Relaxed structures from a DFT study of Mo on Se's site in free-standing monolayer MoSSe (Janus 2H)

They can include metastable forms and reference structures, such as a clean host or a free molecule. Learned potentials proposed many of the starting structures, and made any amorphous part.

A slab (Mo37S36Se35, charge +2), relaxed in r2SCAN+rVV10:
108
Lattice="19.4219 0 0 -9.7109 16.8198 0 0 0 19" pbc="T T F"
Se 6.432 1.87 7.749
Se 9.709 1.875 7.73
Se 4.821 4.651 7.747
Se 8.082 4.67 7.725
Se 11.339 4.677 7.737
Se 3.218 7.437 7.749
Se 6.468 7.466 7.725
Se 9.713 7.476 7.728
Se 12.955 7.472 7.748
Se 1.621 10.267 7.741
Se 4.861 10.272 7.731
Se 8.102 10.284 7.737
Se 11.331 10.286 7.748
Se 0.003 13.083 7.738
Se 3.253 13.086 7.737
Se -1.626 15.892 7.741
Se 1.631 15.896 7.737
Se 3.116 1.85 7.816
Se 12.988 1.888 7.763
Se 16.284 1.856 7.8
Se 1.541 4.574 7.816
Se 14.598 4.671 7.788
Se -3.221 7.437 7.783
Se -0.003 7.445 7.787
Se -4.856 10.277 7.752
Se -1.619 10.266 7.753
Se -6.499 13.114 7.783
Se -3.247 13.086 7.753
Se 6.512 13.105 7.764
Se 9.727 13.109 7.789
Se -4.882 15.897 7.787
Se 4.878 15.897 7.771
Se 8.131 15.974 7.802
Mo -0.504 1.574 7.902
Se -1.548 4.572 7.884
Se -8.144 15.997 7.884
Mo 6.473 0.006 9.446
Mo 9.714 0.008 9.423
Mo 12.957 0.01 9.442
Mo 8.08 2.807 9.421
Mo 11.33 2.81 9.428
Mo 6.462 5.599 9.421
Mo 9.706 5.606 9.42
Mo 12.95 5.605 9.448
Mo 1.624 8.405 9.446
Mo 4.853 8.396 9.421
Mo 8.09 8.404 9.42
Mo 11.325 8.407 9.431
Mo 14.566 8.405 9.446
Mo -3.236 11.213 9.442
Mo 0.007 11.213 9.433
Mo 3.247 11.21 9.423
Mo 6.481 11.209 9.429
Mo 9.711 11.214 9.448
Mo 12.945 11.214 9.446
Mo -1.614 14.021 9.433
Mo 1.629 14.021 9.425
Mo 4.869 14.018 9.442
Mo 3.247 0.011 9.531
Mo 1.469 2.715 9.548
Mo 4.818 2.805 9.457
Mo 14.598 2.81 9.493
Mo -3.227 5.585 9.509
Mo 0.015 5.608 9.531
Mo 3.22 5.571 9.457
Mo -1.615 8.407 9.463
Mo -8.105 14.035 9.509
Mo -4.856 14.02 9.463
Mo 8.114 14.038 9.494
Mo 6.469 16.816 9.523
Mo 19.419 0.001 9.738
Mo -1.617 2.799 9.736
S 9.703 1.878 10.944
S 8.086 4.674 10.943
S 6.473 7.467 10.943
S 9.702 7.469 10.947
S 4.86 10.266 10.945
S 1.616 15.891 10.95
S 3.22 1.884 11.018
S 6.469 1.884 10.959
S 12.931 1.884 10.971
S 1.623 4.648 11.017
S 4.857 4.672 10.968
S 11.314 4.674 10.955
S 14.545 4.678 11.006
S -3.247 7.49 10.989
S 0.016 7.515 10.999
S 3.248 7.462 10.959
S 12.937 7.478 10.965
S -4.856 10.277 10.966
S -1.612 10.291 10.967
S 1.633 10.286 10.955
S 8.087 10.262 10.955
S 11.327 10.267 10.965
S -6.466 13.065 10.989
S -3.222 13.08 10.967
S 0.011 13.087 10.951
S 3.241 13.076 10.95
S 6.479 13.058 10.972
S 9.706 13.06 11.007
S -4.812 15.878 11
S -1.604 15.893 10.955
S 4.821 15.865 10.982
S 16.105 1.823 11.107
S -1.606 4.761 11.117
S 8.013 15.837 11.108
S -8.007 15.851 11.117
S -0.015 1.859 11.275

A slab (Mo37S36Se35, charge +2, net moment 2 μB), relaxed in r2SCAN+rVV10:
108
Lattice="19.4219 0 0 -9.7109 16.8198 0 0 0 19" pbc="T T F"
Se 8.085 4.671 7.749
Se 6.471 7.468 7.749
Se 9.712 7.474 7.743
Mo -0.457 1.609 7.763
Se 16.3 1.833 7.819
Se 3.121 1.87 7.837
Se 6.439 1.871 7.773
Se 9.709 1.87 7.759
Se 12.988 1.877 7.788
Se 1.564 4.572 7.837
Se 4.827 4.655 7.778
Se 11.341 4.669 7.752
Se 14.599 4.656 7.79
Se -3.214 7.43 7.786
Se 0.003 7.435 7.804
Se 3.223 7.443 7.773
Se 12.957 7.47 7.753
Se -4.856 10.277 7.757
Se -1.617 10.266 7.768
Se 1.622 10.265 7.766
Se 4.857 10.275 7.758
Se 8.097 10.289 7.751
Se 11.331 10.288 7.753
Se -6.5 13.123 7.786
Se -3.246 13.088 7.768
Se 0 13.081 7.766
Se 3.249 13.087 7.77
Se 6.503 13.111 7.787
Se 9.715 13.116 7.79
Se -4.889 15.906 7.804
Se -1.628 15.893 7.766
Se 1.63 15.892 7.77
Se 4.87 15.893 7.807
Se 8.121 16.004 7.817
Se -1.53 4.547 7.876
Se -8.155 16.02 7.876
Mo 8.083 2.812 9.447
Mo 6.467 5.601 9.448
Mo 9.715 5.605 9.437
Mo -4.85 8.4 9.449
Mo 4.86 8.396 9.447
Mo 8.094 8.412 9.437
Mo 11.327 8.407 9.438
Mo -6.478 11.22 9.449
Mo 6.48 11.212 9.45
Mo 3.231 0.026 9.539
Mo 6.466 0.006 9.469
Mo 9.713 0.003 9.453
Mo 12.953 0.007 9.477
Mo 4.831 2.8 9.484
Mo 11.332 2.807 9.45
Mo 14.603 2.805 9.505
Mo 0.021 5.587 9.54
Mo 3.224 5.587 9.485
Mo 12.956 5.605 9.453
Mo 16.2 5.569 9.504
Mo -1.615 8.405 9.473
Mo 1.621 8.399 9.469
Mo -3.242 11.209 9.453
Mo 0.006 11.206 9.456
Mo 3.242 11.213 9.453
Mo 9.715 11.219 9.453
Mo -4.857 14.02 9.473
Mo -1.621 14.024 9.456
Mo 1.62 14.016 9.457
Mo 4.865 14.015 9.476
Mo 8.114 14.046 9.503
Mo 11.306 14.045 9.504
Mo 1.494 2.731 9.574
Mo 6.458 16.809 9.553
Mo 19.398 0.036 9.71
Mo 17.822 2.763 9.713
S 3.225 1.888 11.048
S 6.476 1.879 10.987
S 9.706 1.877 10.97
S 12.939 1.888 10.995
S 1.631 4.652 11.049
S 4.862 4.674 10.993
S 8.095 4.679 10.967
S 11.326 4.677 10.97
S 14.553 4.676 11.01
S -3.245 7.474 10.99
S 0.008 7.498 11.012
S 3.248 7.471 10.988
S 6.483 7.473 10.967
S 9.71 7.474 10.961
S 12.944 7.479 10.969
S -4.862 10.273 10.971
S -1.621 10.284 10.982
S 1.628 10.279 10.981
S 4.862 10.269 10.97
S 8.097 10.272 10.97
S 11.331 10.272 10.969
S -6.478 13.074 10.99
S -3.232 13.076 10.982
S -0.001 13.08 10.977
S 3.236 13.073 10.983
S 6.488 13.064 10.994
S 9.708 13.067 11.01
S -4.832 15.88 11.012
S -1.613 15.892 10.982
S 1.61 15.887 10.984
S 4.814 15.86 11.027
S 16.12 1.833 11.115
S -1.612 4.732 11.108
S 8.031 15.846 11.114
S -8.037 15.86 11.107
S -0.012 1.861 11.257

A slab (Mo37S36Se35, charge +2), relaxed in r2SCAN+rVV10:
108
Lattice="19.4219 0 0 -9.7109 16.8198 0 0 0 19" pbc="T T F"
Se 3.148 1.832 7.835
Se 6.444 1.861 7.774
Se 9.709 1.873 7.761
Se 12.981 1.899 7.806
Se 1.543 4.612 7.835
Se 4.82 4.651 7.785
Se 8.077 4.667 7.754
Se 11.328 4.682 7.78
Se -3.25 7.482 7.837
Se -0.016 7.452 7.841
Se 3.215 7.452 7.774
Se 6.463 7.464 7.754
Se 9.706 7.472 7.771
Se 12.943 7.479 7.806
Se -4.855 10.278 7.808
Se -1.618 10.275 7.799
Se 1.621 10.277 7.772
Se 4.859 10.274 7.761
Se 8.101 10.272 7.779
Se 11.331 10.272 7.806
Se -6.474 13.067 7.837
Se -3.239 13.083 7.799
Se 0.013 13.089 7.774
Se 3.27 13.1 7.774
Se 6.517 13.096 7.805
Se -4.883 15.882 7.841
Se -1.618 15.887 7.772
Se 1.651 15.904 7.774
Se 4.918 15.921 7.828
Se 16.301 1.901 7.88
Se 14.572 4.699 7.87
Se 9.738 13.073 7.869
Se 8.18 15.97 7.879
Se -1.649 4.669 7.954
Se -8.109 15.859 7.953
Mo -0.452 1.609 8.507
Mo 6.488 0.004 9.48
Mo 9.721 0.007 9.456
Mo 12.969 0.022 9.488
Mo 4.84 2.788 9.49
Mo 8.08 2.802 9.451
Mo 11.314 2.811 9.469
Mo 3.216 5.6 9.49
Mo 6.46 5.598 9.451
Mo 9.69 5.601 9.459
Mo 12.916 5.619 9.509
Mo -1.628 8.428 9.517
Mo 1.629 8.419 9.48
Mo 4.849 8.398 9.451
Mo 8.077 8.394 9.459
Mo 11.313 8.4 9.487
Mo 14.551 8.426 9.512
Mo -3.228 11.217 9.494
Mo 0.014 11.222 9.471
Mo 3.249 11.217 9.455
Mo 6.474 11.195 9.468
Mo 9.706 11.179 9.508
Mo 12.955 11.191 9.512
Mo -4.843 13.998 9.517
Mo -1.603 14.023 9.471
Mo 1.641 14.029 9.46
Mo 4.885 14.023 9.487
Mo 3.245 -0.001 9.584
Mo 16.216 0.017 9.575
Mo 1.667 2.83 9.58
Mo 14.548 2.816 9.56
Mo 0.004 5.612 9.583
Mo -3.276 5.68 9.593
Mo -8.048 13.946 9.593
Mo 8.096 13.994 9.56
Mo 17.494 3.025 9.867
Mo 9.749 16.442 9.865
S -0.067 1.829 10.878
S 6.486 1.877 10.997
S 9.693 1.872 10.98
S 12.89 1.886 11.028
S 4.858 4.673 10.991
S 8.072 4.666 10.977
S 11.282 4.671 11.003
S 0.024 7.531 11.034
S 3.25 7.481 10.997
S 6.459 7.46 10.977
S 9.682 7.458 10.991
S 12.915 7.487 11.027
S 8.068 10.238 11.003
S 11.323 10.244 11.027
S -4.844 10.285 11.033
S -1.598 10.309 11.019
S 1.639 10.296 10.992
S 4.85 10.261 10.98
S 6.461 13.023 11.028
S -3.2 13.083 11.019
S 0.025 13.096 10.988
S 3.249 13.081 10.987
S -4.795 15.877 11.034
S -1.593 15.893 10.992
S 1.624 15.894 10.987
S 4.84 15.875 11.026
S 3.274 1.875 11.095
S 1.643 4.699 11.095
S 14.496 4.708 11.073
S -3.266 7.562 11.073
S -6.413 13.013 11.073
S 9.707 13.003 11.072
S 16.012 1.833 11.232
S -1.645 4.888 11.246
S -7.918 15.753 11.245
S 7.977 15.753 11.231

A slab (Mo37S36Se35, net moment 2 μB), relaxed in r2SCAN+rVV10:
108
Lattice="19.4219 0 0 -9.7109 16.8198 0 0 0 19" pbc="T T F"
Mo -0.104 1.75 7.746
Se 6.443 1.874 7.818
Se 9.711 1.868 7.798
Se 12.978 1.865 7.823
Se 14.599 4.644 7.818
Se 4.836 4.659 7.823
Se 8.087 4.669 7.792
Se 11.341 4.665 7.79
Se -3.212 7.429 7.801
Se 0.009 7.438 7.824
Se 3.226 7.441 7.813
Se 6.47 7.471 7.79
Se 9.713 7.476 7.777
Se 12.958 7.466 7.778
Se -4.854 10.279 7.778
Se -1.616 10.264 7.791
Se 1.62 10.266 7.798
Se 4.855 10.278 7.794
Se 8.093 10.294 7.786
Se 11.327 10.294 7.778
Se -6.499 13.128 7.803
Se -3.246 13.09 7.793
Se -0.001 13.081 7.796
Se 3.243 13.086 7.806
Se 6.487 13.114 7.82
Se 9.705 13.13 7.818
Se -4.877 15.91 7.83
Se -1.627 15.892 7.802
Se 1.624 15.888 7.808
Se 16.282 1.845 7.899
Se 3.14 1.877 7.886
Se -1.522 4.539 7.873
Se 1.575 4.57 7.881
Se 4.869 15.895 7.851
Se -8.147 16.043 7.881
Se 8.119 15.998 7.901
Mo 6.474 0.002 9.505
Mo 9.708 0 9.491
Mo 4.844 2.809 9.532
Mo 8.091 2.805 9.488
Mo 11.333 2.803 9.489
Mo 14.578 2.798 9.536
Mo -3.21 5.572 9.513
Mo 3.233 5.589 9.527
Mo 6.476 5.608 9.49
Mo 9.716 5.609 9.473
Mo 12.959 5.603 9.48
Mo -4.849 8.401 9.466
Mo -1.615 8.399 9.49
Mo 1.62 8.403 9.499
Mo 4.856 8.406 9.483
Mo 8.097 8.415 9.471
Mo 11.334 8.414 9.463
Mo -6.477 11.223 9.467
Mo -3.239 11.21 9.472
Mo -0.002 11.207 9.482
Mo 3.236 11.209 9.487
Mo 6.476 11.217 9.484
Mo 9.714 11.228 9.478
Mo -4.86 14.023 9.495
Mo -1.622 14.015 9.485
Mo 1.614 14.013 9.492
Mo 4.85 14.012 9.514
Mo 8.094 14.036 9.533
Mo -8.105 14.059 9.516
Mo 3.229 16.817 9.517
Mo 3.251 0.015 9.567
Mo 0.016 5.6 9.558
Mo 6.452 16.813 9.592
Mo -0.019 0.063 9.696
Mo -1.58 2.749 9.681
Mo 1.575 2.769 9.651
S 6.487 1.874 11.028
S 9.71 1.873 11.01
S 12.931 1.876 11.033
S 4.871 4.683 11.038
S 8.103 4.679 11.004
S 11.333 4.68 11.001
S 14.568 4.681 11.028
S -3.242 7.467 11.004
S 0.001 7.499 11.037
S 3.247 7.48 11.022
S 6.484 7.483 11.002
S 9.719 7.482 10.99
S 12.951 7.481 10.99
S -4.86 10.275 10.987
S -1.626 10.277 11.002
S 1.618 10.28 11.01
S 4.859 10.275 11.005
S 8.1 10.28 10.998
S 11.334 10.281 10.989
S -6.482 13.079 11.006
S -3.238 13.072 11.004
S -0.007 13.074 11.008
S 3.224 13.067 11.02
S 6.473 13.065 11.028
S 9.717 13.082 11.026
S -4.825 15.87 11.046
S -1.614 15.88 11.015
S 1.601 15.879 11.022
S 16.134 1.848 11.125
S 3.271 1.864 11.106
S -1.608 4.701 11.101
S 1.628 4.698 11.1
S -8.051 15.875 11.11
S 4.808 15.858 11.065
S 8.043 15.854 11.127
S 0.006 1.875 11.254

A slab (Mo37S36Se35, net moment 4 μB), relaxed in r2SCAN+rVV10:
108
Lattice="19.4219 0 0 -9.7109 16.8198 0 0 0 19" pbc="T T F"
Mo 0.214 1.98 7.658
Se 9.711 1.868 7.939
Se 8.085 4.669 7.936
Se 11.337 4.666 7.93
Se -3.218 7.439 7.945
Se 6.467 7.472 7.936
Se 9.71 7.476 7.924
Se 12.955 7.468 7.925
Se -4.857 10.279 7.928
Se -1.618 10.267 7.939
Se 1.617 10.267 7.946
Se 4.853 10.281 7.94
Se 8.09 10.29 7.931
Se 11.325 10.29 7.925
Se -6.498 13.118 7.945
Se -3.248 13.09 7.939
Se -0.002 13.082 7.942
Se 3.243 13.088 7.949
Se -1.631 15.892 7.945
Se 1.626 15.889 7.949
Se 16.29 1.847 8.014
Se 3.13 1.871 8.023
Se 6.442 1.874 7.959
Se 12.979 1.864 7.956
Se -1.549 4.547 8.015
Se 1.566 4.581 8.023
Se 4.836 4.662 7.968
Se 14.594 4.65 7.953
Se 0 7.436 7.975
Se 3.224 7.448 7.959
Se 6.484 13.112 7.956
Se 9.704 13.118 7.954
Se -4.891 15.907 7.975
Se 4.882 15.902 7.986
Se -8.167 16.009 8.014
Se 8.125 15.987 8.014
Mo 6.466 0.003 9.646
Mo 9.708 0.001 9.632
Mo 8.09 2.804 9.63
Mo 11.336 2.803 9.627
Mo 6.473 5.607 9.635
Mo 9.714 5.607 9.617
Mo 12.955 5.602 9.622
Mo -4.852 8.402 9.616
Mo -1.621 8.401 9.639
Mo 1.617 8.404 9.646
Mo 4.854 8.409 9.63
Mo 8.093 8.414 9.617
Mo 11.331 8.412 9.61
Mo -6.48 11.222 9.616
Mo -3.241 11.212 9.621
Mo -0.004 11.21 9.63
Mo 3.235 11.212 9.632
Mo 6.476 11.22 9.628
Mo 9.709 11.223 9.622
Mo -4.865 14.021 9.638
Mo -1.624 14.017 9.629
Mo 1.616 14.016 9.635
Mo 3.222 0.011 9.704
Mo 12.948 0.002 9.652
Mo 16.196 0.007 9.712
Mo 4.843 2.806 9.672
Mo 14.588 2.796 9.662
Mo -3.222 5.581 9.655
Mo 0.002 5.59 9.704
Mo 3.232 5.596 9.673
Mo -8.108 14.044 9.654
Mo 4.856 14.017 9.652
Mo 8.095 14.04 9.662
Mo -0.043 0.072 9.778
Mo -1.576 2.731 9.777
Mo 1.62 2.807 9.821
S 9.713 1.873 11.15
S 8.101 4.676 11.148
S 11.331 4.676 11.143
S 6.481 7.482 11.148
S 9.716 7.479 11.136
S 12.947 7.477 11.137
S -4.863 10.276 11.136
S -1.628 10.28 11.15
S 8.096 10.28 11.144
S 11.329 10.279 11.137
S -3.242 13.076 11.15
S 6.485 1.874 11.169
S 12.942 1.875 11.167
S 16.164 1.872 11.249
S -1.627 4.666 11.228
S 4.868 4.68 11.182
S 14.563 4.676 11.164
S -3.245 7.469 11.154
S -0.007 7.494 11.182
S 3.246 7.485 11.169
S 1.616 10.282 11.157
S 4.859 10.28 11.15
S -6.485 13.08 11.154
S -0.007 13.08 11.152
S 3.229 13.076 11.161
S 6.475 13.075 11.167
S 9.712 13.079 11.164
S -8.102 15.882 11.228
S -4.844 15.872 11.181
S -1.618 15.884 11.157
S 1.608 15.884 11.161
S 4.833 15.874 11.193
S 8.082 15.867 11.25
S 3.283 1.848 11.261
S 0.009 1.874 11.342
S 1.622 4.725 11.262

A slab (Mo37S36Se35, charge +1, net moment 1 μB), relaxed in r2SCAN+rVV10:
108
Lattice="19.4219 0 0 -9.7109 16.8198 0 0 0 19" pbc="T T F"
Se 8.086 4.669 7.748
Se 6.469 7.47 7.748
Se 9.714 7.476 7.743
Mo -0.416 1.623 7.781
Se 16.303 1.832 7.83
Se 3.126 1.869 7.832
Se 6.437 1.873 7.772
Se 9.711 1.871 7.757
Se 12.989 1.875 7.789
Se 1.564 4.574 7.831
Se 4.831 4.657 7.771
Se 11.342 4.67 7.753
Se 14.604 4.655 7.793
Se -3.214 7.43 7.784
Se 0.005 7.439 7.799
Se 3.223 7.44 7.772
Se 12.959 7.468 7.753
Se -4.854 10.279 7.757
Se -1.617 10.265 7.766
Se 1.621 10.267 7.764
Se 4.858 10.276 7.757
Se 8.097 10.29 7.753
Se 11.33 10.29 7.753
Se -6.501 13.124 7.784
Se -3.247 13.09 7.766
Se 0.002 13.082 7.763
Se 3.249 13.086 7.77
Se 6.501 13.113 7.789
Se 9.716 13.122 7.793
Se -4.884 15.907 7.799
Se -1.627 15.892 7.764
Se 1.629 15.893 7.77
Se 4.872 15.894 7.812
Se 8.119 16.003 7.831
Se -1.529 4.545 7.88
Se -8.159 16.027 7.88
Mo 8.085 2.807 9.444
Mo 11.334 2.808 9.45
Mo 6.47 5.603 9.444
Mo 9.713 5.607 9.436
Mo -4.85 8.402 9.447
Mo 4.856 8.4 9.444
Mo 8.095 8.41 9.436
Mo 11.331 8.41 9.437
Mo -6.477 11.22 9.447
Mo -3.238 11.212 9.449
Mo 6.48 11.213 9.45
Mo 3.24 0.022 9.535
Mo 6.471 0.006 9.465
Mo 9.71 0.005 9.451
Mo 12.95 0.004 9.478
Mo 4.826 2.809 9.479
Mo 14.601 2.803 9.505
Mo -3.216 5.575 9.504
Mo 0.022 5.597 9.535
Mo 3.228 5.577 9.479
Mo 12.957 5.602 9.453
Mo -1.613 8.401 9.469
Mo 1.623 8.403 9.465
Mo 0.003 11.21 9.452
Mo 3.242 11.209 9.451
Mo 9.712 11.222 9.453
Mo -8.109 14.049 9.504
Mo -4.86 14.024 9.47
Mo -1.619 14.019 9.452
Mo 1.621 14.017 9.455
Mo 4.861 14.015 9.478
Mo 8.11 14.045 9.506
Mo 1.506 2.737 9.568
Mo 6.457 16.809 9.562
Mo 19.388 0.038 9.716
Mo 17.821 2.754 9.714
S 3.231 1.882 11.043
S 6.472 1.881 10.981
S 9.706 1.878 10.968
S 12.937 1.886 10.993
S 1.627 4.659 11.042
S 4.864 4.677 10.99
S 8.095 4.677 10.963
S 11.325 4.678 10.968
S 14.559 4.677 11.007
S -3.243 7.477 10.988
S 0.011 7.502 11.009
S 3.247 7.466 10.981
S 6.48 7.474 10.963
S 9.712 7.475 10.959
S 12.946 7.477 10.967
S -4.859 10.276 10.967
S -1.62 10.283 10.977
S 1.625 10.281 10.977
S 4.862 10.269 10.968
S 8.096 10.271 10.968
S 11.331 10.274 10.967
S -6.475 13.075 10.988
S -3.233 13.078 10.977
S 0 13.081 10.974
S 3.232 13.069 10.982
S 6.483 13.063 10.994
S 9.713 13.071 11.007
S -4.826 15.88 11.009
S -1.613 15.889 10.977
S 1.606 15.887 10.982
S 4.809 15.858 11.03
S 16.115 1.833 11.12
S -1.605 4.73 11.103
S 8.027 15.841 11.121
S -8.034 15.867 11.103
S -0.005 1.865 11.257

A slab (Mo37S36Se35, charge +1, net moment 3 μB), relaxed in r2SCAN+rVV10:
108
Lattice="19.4219 0 0 -9.7109 16.8198 0 0 0 19" pbc="T T F"
Mo 0.06 1.486 7.721
Se 9.712 1.87 7.836
Se 8.086 4.67 7.827
Se 11.337 4.671 7.83
Se 3.219 7.443 7.847
Se 6.469 7.471 7.823
Se 9.712 7.477 7.821
Se 12.955 7.472 7.831
Se -4.853 10.277 7.839
Se -1.617 10.265 7.846
Se 1.618 10.265 7.842
Se 4.856 10.279 7.83
Se 8.097 10.29 7.828
Se 11.33 10.289 7.833
Se -3.244 13.086 7.849
Se 0.001 13.08 7.843
Se 3.248 13.089 7.842
Se -1.624 15.889 7.847
Se 1.627 15.891 7.845
Se 3.128 1.865 7.922
Se 6.446 1.87 7.853
Se 12.978 1.875 7.854
Se 16.29 1.88 7.928
Se -1.561 4.578 7.915
Se 1.546 4.573 7.905
Se 4.832 4.656 7.853
Se 14.588 4.66 7.86
Se -3.221 7.445 7.854
Se -0.002 7.432 7.879
Se -6.489 13.109 7.865
Se 6.498 13.118 7.856
Se 9.715 13.114 7.866
Se -4.871 15.901 7.884
Se 4.878 15.908 7.877
Se -8.112 15.983 7.935
Se 8.13 16.016 7.92
Mo 6.477 0.006 9.55
Mo 9.713 0.004 9.53
Mo 12.95 0.008 9.547
Mo 8.088 2.807 9.525
Mo 11.334 2.807 9.527
Mo 6.469 5.607 9.522
Mo 9.71 5.609 9.514
Mo 12.95 5.608 9.529
Mo -1.62 8.4 9.547
Mo 1.621 8.399 9.542
Mo 4.854 8.401 9.518
Mo 8.092 8.411 9.512
Mo 11.329 8.411 9.517
Mo 14.569 8.402 9.527
Mo -6.475 11.214 9.531
Mo -3.237 11.21 9.533
Mo 0.002 11.207 9.533
Mo 3.241 11.211 9.525
Mo 6.479 11.218 9.521
Mo 9.711 11.221 9.531
Mo -1.617 14.017 9.535
Mo 1.623 14.018 9.532
Mo 4.862 14.023 9.545
Mo 3.249 0.006 9.621
Mo 16.182 0.013 9.614
Mo 4.841 2.805 9.563
Mo 14.58 2.808 9.568
Mo -3.223 5.585 9.563
Mo 0 5.573 9.604
Mo 3.219 5.58 9.554
Mo -8.101 14.03 9.58
Mo -4.855 14.019 9.554
Mo 8.109 14.046 9.57
Mo -1.55 2.782 9.686
Mo 1.541 2.773 9.683
Mo 0.007 0.017 9.768
S 9.711 1.877 11.048
S 8.094 4.679 11.042
S 11.324 4.679 11.045
S 6.478 7.477 11.04
S 9.709 7.477 11.037
S 12.941 7.478 11.047
S 4.862 10.273 11.041
S 8.091 10.274 11.043
S 11.327 10.273 11.048
S 3.255 1.877 11.136
S 6.483 1.882 11.067
S 12.938 1.879 11.069
S 16.17 1.882 11.141
S -1.635 4.682 11.148
S 1.63 4.683 11.141
S 4.864 4.679 11.065
S 14.554 4.681 11.073
S -3.245 7.473 11.066
S 0.002 7.485 11.081
S 3.248 7.469 11.056
S -4.857 10.271 11.051
S -1.619 10.278 11.059
S 1.626 10.278 11.055
S -6.473 13.064 11.072
S -3.229 13.074 11.062
S 0.004 13.079 11.054
S 3.238 13.076 11.055
S 6.481 13.072 11.06
S 9.709 13.071 11.083
S -4.816 15.874 11.097
S -1.607 15.887 11.06
S 1.613 15.887 11.058
S 4.825 15.877 11.089
S -8.026 15.85 11.18
S 8.032 15.858 11.173
S -0.002 1.869 11.279

A slab (Mo37S36Se35, charge +1, net moment 5 μB), relaxed in r2SCAN+rVV10:
108
Lattice="19.4219 0 0 -9.7109 16.8198 0 0 0 19" pbc="T T F"
Mo 0.001 1.87 7.564
Se 6.441 1.868 8.025
Se 9.712 1.867 8.009
Se 12.982 1.869 8.025
Se 4.834 4.659 8.028
Se 8.086 4.668 8
Se 11.338 4.668 8
Se 14.59 4.659 8.028
Se -3.219 7.446 8.025
Se 3.221 7.446 8.025
Se 6.467 7.471 8
Se 9.712 7.475 7.993
Se 12.956 7.471 8
Se -4.853 10.279 8.009
Se -1.616 10.266 8.021
Se 1.618 10.266 8.021
Se 4.855 10.279 8.009
Se 8.093 10.287 8
Se 11.33 10.287 8
Se -6.49 13.111 8.025
Se -3.246 13.09 8.021
Se 0.001 13.082 8.021
Se 3.248 13.09 8.021
Se 6.492 13.111 8.025
Se 9.712 13.108 8.028
Se -1.63 15.89 8.021
Se 1.631 15.89 8.021
Se 3.12 1.864 8.09
Se 16.303 1.864 8.09
Se -1.555 4.573 8.09
Se 1.556 4.572 8.089
Se 0.001 7.429 8.056
Se -4.894 15.908 8.056
Se 4.896 15.908 8.056
Se -8.146 15.989 8.09
Se 8.148 15.99 8.089
Mo 6.466 0.007 9.721
Mo 9.712 0.003 9.705
Mo 12.958 0.007 9.721
Mo 4.832 2.803 9.733
Mo 8.086 2.806 9.697
Mo 11.338 2.806 9.697
Mo 14.592 2.803 9.733
Mo -3.224 5.585 9.733
Mo 3.225 5.585 9.733
Mo 6.471 5.604 9.697
Mo 9.712 5.606 9.686
Mo 12.952 5.604 9.697
Mo -1.62 8.398 9.721
Mo 1.621 8.398 9.721
Mo 4.855 8.402 9.697
Mo 8.093 8.41 9.686
Mo 11.33 8.41 9.686
Mo 14.569 8.402 9.697
Mo -3.239 11.211 9.705
Mo 0.001 11.208 9.709
Mo 3.241 11.211 9.704
Mo 6.481 11.218 9.697
Mo 9.712 11.217 9.697
Mo 12.943 11.218 9.697
Mo -8.103 14.038 9.733
Mo -4.866 14.02 9.721
Mo -1.622 14.019 9.71
Mo 1.624 14.019 9.709
Mo 4.868 14.02 9.721
Mo 8.105 14.038 9.733
Mo 3.206 0.018 9.782
Mo 16.218 0.019 9.782
Mo 0.001 5.569 9.782
Mo 0.001 0.075 9.862
Mo -1.554 2.766 9.862
Mo 1.554 2.765 9.862
S 6.477 1.88 11.237
S 9.712 1.877 11.219
S 12.947 1.88 11.237
S 4.865 4.677 11.24
S 8.097 4.677 11.216
S 11.327 4.677 11.216
S 14.558 4.677 11.24
S -3.247 7.471 11.237
S 3.249 7.471 11.237
S 6.481 7.476 11.215
S 9.712 7.475 11.208
S 12.943 7.476 11.216
S -4.862 10.274 11.219
S -1.622 10.278 11.232
S 1.624 10.278 11.232
S 4.864 10.274 11.219
S 8.096 10.273 11.215
S 11.328 10.273 11.215
S -6.482 13.074 11.237
S -3.239 13.078 11.233
S 0.001 13.082 11.229
S 3.241 13.078 11.232
S 6.484 13.074 11.237
S 9.712 13.071 11.24
S -1.616 15.889 11.233
S 1.618 15.889 11.233
S 3.247 1.884 11.319
S 16.176 1.884 11.319
S -1.636 4.673 11.319
S 1.637 4.672 11.319
S 0.001 7.482 11.257
S -8.1 15.869 11.319
S -4.848 15.881 11.257
S 4.851 15.882 11.257
S 8.102 15.869 11.319
S 0 1.869 11.436
